Relaxed structures from a DFT study of the etch step (*Si)2(*SiCl)SiCl + HCl(g) → (*Si)2SiCl2 + *SiHCl (HCl breaking the Si-Si dimer bond; biaxially strained by -2%) on Si(100)-(2×1), with one Cl on each dimer atom

They can include metastable forms, forms that only their symmetry keeps from distorting, and reference structures, such as a clean host or a free molecule. Many lattices were held, and may come from another functional. Learned potentials proposed many of the starting structures, and made any amorphous part.

A slab (8 Cl, 16 H and 56 Si atoms), relaxed in r2SCAN+rVV10 with the first 32 atoms held:
80
Lattice="10.6541 0 0 0 10.6541 0 0 0 22.5" pbc="T T F"
H 0.789 0.789 6.004
H 6.115 0.788 6
H 1.874 1.874 6.004
H 7.203 1.876 6
H 3.453 3.453 6.004
H 8.778 3.451 6
H 4.538 4.538 6.004
H 9.866 4.539 6
H 0.788 6.115 6
H 6.116 6.116 6.004
H 1.876 7.203 6
H 7.201 7.201 6.004
H 3.451 8.778 6
H 8.78 8.78 6.004
H 4.539 9.866 6
H 9.865 9.865 6.004
Si 0 0 6.927
Si 5.327 0 6.927
Si 2.663 2.663 6.927
Si 7.99 2.663 6.927
Si 0 5.327 6.927
Si 5.327 5.327 6.927
Si 2.663 7.99 6.927
Si 7.99 7.99 6.927
Si 3.995 1.332 8.286
Si 9.322 1.332 8.286
Si 1.332 3.995 8.286
Si 6.659 3.995 8.286
Si 3.995 6.659 8.286
Si 9.322 6.659 8.286
Si 1.332 9.322 8.286
Si 6.659 9.322 8.286
Si 7.97 0.021 9.664
Si 5.347 2.643 9.663
Si 10.633 2.684 9.663
Si 2.643 5.348 9.664
Si 8.011 5.306 9.664
Si 0.021 7.97 9.663
Si 5.306 8.011 9.663
Si 2.684 10.633 9.664
Si 1.332 1.332 10.969
Si 3.995 3.995 10.969
Si 6.659 6.659 10.969
Si 9.323 9.323 10.969
Si 6.658 1.332 11.107
Si 9.322 3.995 11.108
Si 1.331 6.659 11.107
Si 3.995 9.322 11.108
Si 0 0.001 12.313
Si 2.664 2.664 12.313
Si 5.327 5.327 12.312
Si 7.991 7.991 12.312
Si 5.327 0 12.517
Si 7.99 2.663 12.517
Si -0.001 5.327 12.518
Si 2.663 7.99 12.517
Si 9.377 1.275 13.798
Si 3.939 1.388 13.798
Si 1.388 3.94 13.798
Si 6.602 4.051 13.797
Si 4.051 6.603 13.798
Si 9.265 6.714 13.798
Si 6.715 9.267 13.797
Si 1.276 9.379 13.797
Si 2.181 0.482 15.037
Si 0.48 2.183 15.036
Si 4.845 3.144 15.036
Si 3.145 4.845 15.037
Si 7.507 5.809 15.037
Si 5.807 7.51 15.036
Si 10.173 8.471 15.036
Si 8.472 10.171 15.037
Cl 7.962 0.022 16.963
Cl 5.36 2.631 16.958
Cl 10.62 2.696 16.958
Cl 8.015 5.298 16.961
Cl 2.633 5.356 16.96
Cl 0.035 7.959 16.958
Cl 5.293 8.023 16.958
Cl 2.689 10.622 16.96

A slab (9 Cl, 17 H and 56 Si atoms), relaxed in r2SCAN+rVV10 with the first 32 atoms held:
82
Lattice="10.6541 0 0 0 10.6541 0 0 0 27.5" pbc="T T F"
H 0.789 0.789 6.004
H 6.115 0.788 6
H 1.874 1.874 6.004
H 7.203 1.876 6
H 3.453 3.453 6.004
H 8.778 3.451 6
H 4.538 4.538 6.004
H 9.866 4.539 6
H 0.788 6.115 6
H 6.116 6.116 6.004
H 1.876 7.203 6
H 7.201 7.201 6.004
H 3.451 8.778 6
H 8.78 8.78 6.004
H 4.539 9.866 6
H 9.865 9.865 6.004
Si 0 0 6.927
Si 5.327 0 6.927
Si 2.663 2.663 6.927
Si 7.99 2.663 6.927
Si 0 5.327 6.927
Si 5.327 5.327 6.927
Si 2.663 7.99 6.927
Si 7.99 7.99 6.927
Si 3.995 1.332 8.286
Si 9.322 1.332 8.286
Si 1.332 3.995 8.286
Si 6.659 3.995 8.286
Si 3.995 6.659 8.286
Si 9.322 6.659 8.286
Si 1.332 9.322 8.286
Si 6.659 9.322 8.286
Si 7.971 0.02 9.663
Si 5.348 2.643 9.663
Si 10.633 2.684 9.663
Si 2.643 5.348 9.663
Si 8.011 5.307 9.663
Si 0.02 7.971 9.663
Si 5.307 8.011 9.663
Si 2.684 10.634 9.663
Si 1.331 1.331 10.969
Si 3.996 3.996 10.97
Si 6.66 6.66 10.97
Si 9.323 9.323 10.971
Si 6.66 1.331 11.107
Si 9.322 3.995 11.107
Si 1.332 6.659 11.107
Si 3.996 9.322 11.106
Si 0.001 0 12.316
Si 2.664 2.663 12.313
Si 5.329 5.327 12.315
Si 7.991 7.991 12.317
Si 7.992 2.662 12.517
Si 10.652 5.329 12.516
Si 2.663 7.992 12.516
Si 5.33 10.651 12.516
Si 9.378 1.275 13.802
Si 3.938 1.382 13.795
Si 1.383 3.937 13.795
Si 6.608 4.052 13.799
Si 4.053 6.607 13.798
Si 9.267 6.714 13.801
Si 6.715 9.266 13.802
Si 1.276 9.377 13.8
Si 2.182 0.48 15.039
Si 0.482 2.181 15.039
Si 4.843 3.145 15.023
Si 3.146 4.843 15.024
Si 7.51 5.809 15.042
Si 5.809 7.509 15.042
Si 10.174 8.47 15.04
Si 8.473 10.172 15.042
Cl 7.969 0.026 16.967
Cl 0 2.684 16.969
Cl 5.334 2.656 16.963
Cl 2.658 5.333 16.964
Cl 8.015 5.304 16.967
Cl 0.032 7.964 16.963
Cl 5.302 8.013 16.967
Cl 2.687 10.648 16.968
H 3.15 3.151 18.658
Cl 2.692 2.727 19.779

A slab (9 Cl, 17 H and 56 Si atoms), relaxed in r2SCAN+rVV10 with the first 32 atoms held:
82
Lattice="10.6541 0 0 0 10.6541 0 0 0 27.5" pbc="T T F"
H 0.789 0.789 6.004
H 6.115 0.788 6
H 1.874 1.874 6.004
H 7.203 1.876 6
H 3.453 3.453 6.004
H 8.778 3.451 6
H 4.538 4.538 6.004
H 9.866 4.539 6
H 0.788 6.115 6
H 6.116 6.116 6.004
H 1.876 7.203 6
H 7.201 7.201 6.004
H 3.451 8.778 6
H 8.78 8.78 6.004
H 4.539 9.866 6
H 9.865 9.865 6.004
Si 0 0 6.927
Si 5.327 0 6.927
Si 2.663 2.663 6.927
Si 7.99 2.663 6.927
Si 0 5.327 6.927
Si 5.327 5.327 6.927
Si 2.663 7.99 6.927
Si 7.99 7.99 6.927
Si 3.995 1.332 8.286
Si 9.322 1.332 8.286
Si 1.332 3.995 8.286
Si 6.659 3.995 8.286
Si 3.995 6.659 8.286
Si 9.322 6.659 8.286
Si 1.332 9.322 8.286
Si 6.659 9.322 8.286
Si 7.977 0.015 9.659
Si 5.349 2.644 9.661
Si 10.645 2.688 9.66
Si 2.641 5.35 9.672
Si 8 5.32 9.664
Si 0.026 7.964 9.67
Si 5.306 7.996 9.66
Si 2.673 10.641 9.657
Si 1.34 1.344 10.982
Si 4 3.995 10.975
Si 6.636 6.647 10.998
Si 9.324 9.317 10.973
Si 6.666 1.331 11.092
Si 9.36 4.04 11.08
Si 1.332 6.654 11.131
Si 3.958 9.288 11.072
Si 0.008 0.002 12.314
Si 2.69 2.665 12.336
Si 7.993 7.977 12.317
Si 8.042 2.694 12.439
Si 5.301 5.312 12.364
Si 5.311 10.598 12.431
Si 0.01 5.34 12.569
Si 2.646 7.994 12.551
Si 3.942 1.274 13.738
Si 9.389 1.327 13.749
Si 6.676 9.259 13.749
Si 1.419 3.92 13.837
Si 6.704 4.056 13.754
Si 1.23 9.375 13.841
Si 4.037 6.611 13.857
Si 9.273 6.765 13.853
Si 5.131 2.847 14.928
H 4.055 3.902 14.905
Si 8.363 10.295 14.946
Si 2.18 0.464 15.05
Si 0.486 2.17 15.051
Si 7.519 5.821 15.059
Si 5.817 7.524 15.059
Si 10.033 8.626 15.08
Si 2.719 5.266 15.265
Cl 1.17 6.464 15.951
Cl 7.845 0.198 16.848
Cl 5.528 2.395 16.865
Cl 0 2.692 16.976
Cl 8.009 5.29 16.98
Cl 5.345 8.066 16.982
Cl 2.703 10.62 16.971
Cl 10.16 8.562 17.147
Cl 3.433 4.843 17.157

A slab (9 Cl, 17 H and 56 Si atoms), relaxed in r2SCAN+rVV10 with the first 32 atoms held:
82
Lattice="10.6541 0 0 0 10.6541 0 0 0 27.5" pbc="T T F"
H 0.789 0.789 6.004
H 6.115 0.788 6
H 1.874 1.874 6.004
H 7.203 1.876 6
H 3.453 3.453 6.004
H 8.778 3.451 6
H 4.538 4.538 6.004
H 9.866 4.539 6
H 0.788 6.115 6
H 6.116 6.116 6.004
H 1.876 7.203 6
H 7.201 7.201 6.004
H 3.451 8.778 6
H 8.78 8.78 6.004
H 4.539 9.866 6
H 9.865 9.865 6.004
Si 0 0 6.927
Si 5.327 0 6.927
Si 2.663 2.663 6.927
Si 7.99 2.663 6.927
Si 0 5.327 6.927
Si 5.327 5.327 6.927
Si 2.663 7.99 6.927
Si 7.99 7.99 6.927
Si 3.995 1.332 8.286
Si 9.322 1.332 8.286
Si 1.332 3.995 8.286
Si 6.659 3.995 8.286
Si 3.995 6.659 8.286
Si 9.322 6.659 8.286
Si 1.332 9.322 8.286
Si 6.659 9.322 8.286
Si 7.972 0.019 9.663
Si 5.348 2.643 9.662
Si 10.635 2.683 9.663
Si 2.643 5.347 9.663
Si 8.011 5.306 9.663
Si 0.019 7.97 9.663
Si 5.308 8.01 9.662
Si 2.685 10.632 9.662
Si 1.329 1.326 10.968
Si 3.995 3.995 10.969
Si 6.661 6.66 10.969
Si 9.32 9.322 10.972
Si 6.66 1.332 11.105
Si 9.324 3.994 11.105
Si 1.331 6.66 11.106
Si 3.997 9.322 11.105
Si 2.662 2.662 12.308
Si 5.329 5.327 12.312
Si 7.99 7.99 12.318
Si -0.001 10.652 12.317
Si 7.992 2.662 12.515
Si 10.652 5.329 12.514
Si 2.663 7.99 12.515
Si 5.329 10.652 12.513
Si 9.375 1.274 13.802
Si 3.939 1.383 13.79
Si 1.383 3.938 13.792
Si 6.607 4.051 13.795
Si 4.053 6.607 13.796
Si 9.267 6.713 13.802
Si 6.714 9.267 13.803
Si 1.277 9.375 13.8
Si 2.185 0.479 15.035
Si 0.484 2.179 15.032
Si 4.848 3.139 15.027
Si 3.149 4.838 15.017
Si 7.51 5.806 15.041
Si 5.81 7.507 15.042
Si 10.172 8.471 15.041
Si 8.471 10.171 15.044
Cl 7.969 0.019 16.971
Cl 5.331 2.653 16.963
Cl 10.648 2.683 16.964
Cl 2.652 5.332 16.96
Cl 8.006 5.295 16.966
Cl 0.031 7.976 16.966
Cl 5.309 8.01 16.97
Cl 2.684 10.644 16.964
H 2.744 3.259 18.621
Cl 2.712 2.685 19.766

A slab (9 Cl, 17 H and 56 Si atoms), relaxed in r2SCAN+rVV10 with the first 32 atoms held:
82
Lattice="10.6541 0 0 0 10.6541 0 0 0 27.5" pbc="T T F"
H 0.789 0.789 6.004
H 6.115 0.788 6
H 1.874 1.874 6.004
H 7.203 1.876 6
H 3.453 3.453 6.004
H 8.778 3.451 6
H 4.538 4.538 6.004
H 9.866 4.539 6
H 0.788 6.115 6
H 6.116 6.116 6.004
H 1.876 7.203 6
H 7.201 7.201 6.004
H 3.451 8.778 6
H 8.78 8.78 6.004
H 4.539 9.866 6
H 9.865 9.865 6.004
Si 0 0 6.927
Si 5.327 0 6.927
Si 2.663 2.663 6.927
Si 7.99 2.663 6.927
Si 0 5.327 6.927
Si 5.327 5.327 6.927
Si 2.663 7.99 6.927
Si 7.99 7.99 6.927
Si 3.995 1.332 8.286
Si 9.322 1.332 8.286
Si 1.332 3.995 8.286
Si 6.659 3.995 8.286
Si 3.995 6.659 8.286
Si 9.322 6.659 8.286
Si 1.332 9.322 8.286
Si 6.659 9.322 8.286
Si 7.972 0.019 9.663
Si 5.348 2.643 9.661
Si 10.634 2.683 9.663
Si 2.642 5.348 9.662
Si 8.011 5.306 9.663
Si 0.02 7.97 9.663
Si 5.308 8.01 9.663
Si 2.685 10.632 9.663
Si 1.329 1.327 10.967
Si 3.996 3.996 10.967
Si 6.66 6.658 10.97
Si 9.32 9.321 10.971
Si 6.66 1.332 11.104
Si 9.323 3.994 11.105
Si 1.331 6.66 11.105
Si 3.997 9.321 11.106
Si 2.662 2.663 12.305
Si 5.328 5.325 12.313
Si 7.99 7.989 12.318
Si 0 10.651 12.315
Si 7.991 2.661 12.515
Si 10.653 5.327 12.513
Si 2.665 7.988 12.515
Si 5.331 10.651 12.512
Si 9.375 1.272 13.798
Si 3.943 1.387 13.786
Si 1.387 3.94 13.791
Si 6.606 4.049 13.796
Si 4.052 6.603 13.798
Si 9.268 6.711 13.8
Si 6.714 9.266 13.803
Si 1.276 9.371 13.797
Si 2.183 0.483 15.021
Si 0.483 2.18 15.025
Si 4.844 3.142 15.03
Si 3.144 4.842 15.03
Si 7.51 5.805 15.038
Si 5.808 7.506 15.041
Si 10.172 8.47 15.039
Si 8.471 10.171 15.043
Cl 7.967 0.02 16.968
Cl 5.335 2.639 16.963
Cl 10.649 2.666 16.962
Cl 2.64 5.322 16.961
Cl 8.01 5.293 16.963
Cl 0.029 7.971 16.963
Cl 5.303 8.007 16.968
Cl 2.687 10.638 16.957
H 2.699 2.206 18.672
Cl 2.571 2.557 19.896

A slab (9 Cl, 17 H and 56 Si atoms), relaxed in r2SCAN+rVV10 with the first 32 atoms held:
82
Lattice="10.6541 0 0 0 10.6541 0 0 0 27.5" pbc="T T F"
H 0.789 0.789 6.004
H 6.115 0.788 6
H 1.874 1.874 6.004
H 7.203 1.876 6
H 3.453 3.453 6.004
H 8.778 3.451 6
H 4.538 4.538 6.004
H 9.866 4.539 6
H 0.788 6.115 6
H 6.116 6.116 6.004
H 1.876 7.203 6
H 7.201 7.201 6.004
H 3.451 8.778 6
H 8.78 8.78 6.004
H 4.539 9.866 6
H 9.865 9.865 6.004
Si 0 0 6.927
Si 5.327 0 6.927
Si 2.663 2.663 6.927
Si 7.99 2.663 6.927
Si 0 5.327 6.927
Si 5.327 5.327 6.927
Si 2.663 7.99 6.927
Si 7.99 7.99 6.927
Si 3.995 1.332 8.286
Si 9.322 1.332 8.286
Si 1.332 3.995 8.286
Si 6.659 3.995 8.286
Si 3.995 6.659 8.286
Si 9.322 6.659 8.286
Si 1.332 9.322 8.286
Si 6.659 9.322 8.286
Si 7.976 0.014 9.66
Si 5.348 2.643 9.661
Si 10.647 2.686 9.659
Si 2.641 5.349 9.673
Si 8.003 5.319 9.66
Si 0.026 7.964 9.671
Si 5.304 7.998 9.66
Si 2.672 10.642 9.661
Si 1.342 1.348 10.989
Si 3.998 3.992 10.974
Si 6.643 6.649 10.987
Si 9.326 9.318 10.975
Si 6.662 1.328 11.093
Si 9.359 4.035 11.076
Si 1.335 6.657 11.132
Si 3.954 9.285 11.078
Si 0.011 -0.001 12.316
Si 2.684 2.677 12.349
Si 5.316 5.305 12.347
Si 7.989 7.98 12.316
Si 8.045 2.686 12.435
Si 5.303 10.599 12.436
Si 0.003 5.342 12.56
Si 2.648 7.985 12.564
Si 3.934 1.278 13.746
Si 9.387 1.32 13.749
Si 6.711 4.053 13.745
Si 1.399 3.936 13.846
Si 4.059 6.588 13.845
Si 9.269 6.762 13.847
Si 6.668 9.258 13.752
Si 1.225 9.372 13.849
Si 5.139 2.849 14.924
H 4.075 3.916 14.902
Si 8.354 10.291 14.948
Si 2.172 0.467 15.057
Si 0.475 2.173 15.054
Si 7.523 5.814 15.056
Si 5.819 7.512 15.056
Si 10.019 8.62 15.079
Si 2.73 5.263 15.259
Cl 1.364 6.67 15.932
Cl 7.828 0.171 16.853
Cl 5.571 2.42 16.859
Cl 10.615 2.677 16.977
Cl 8.011 5.287 16.98
Cl 5.311 8.023 16.979
Cl 2.693 10.634 16.982
Cl 10.11 8.514 17.146
Cl 3.282 4.68 17.162
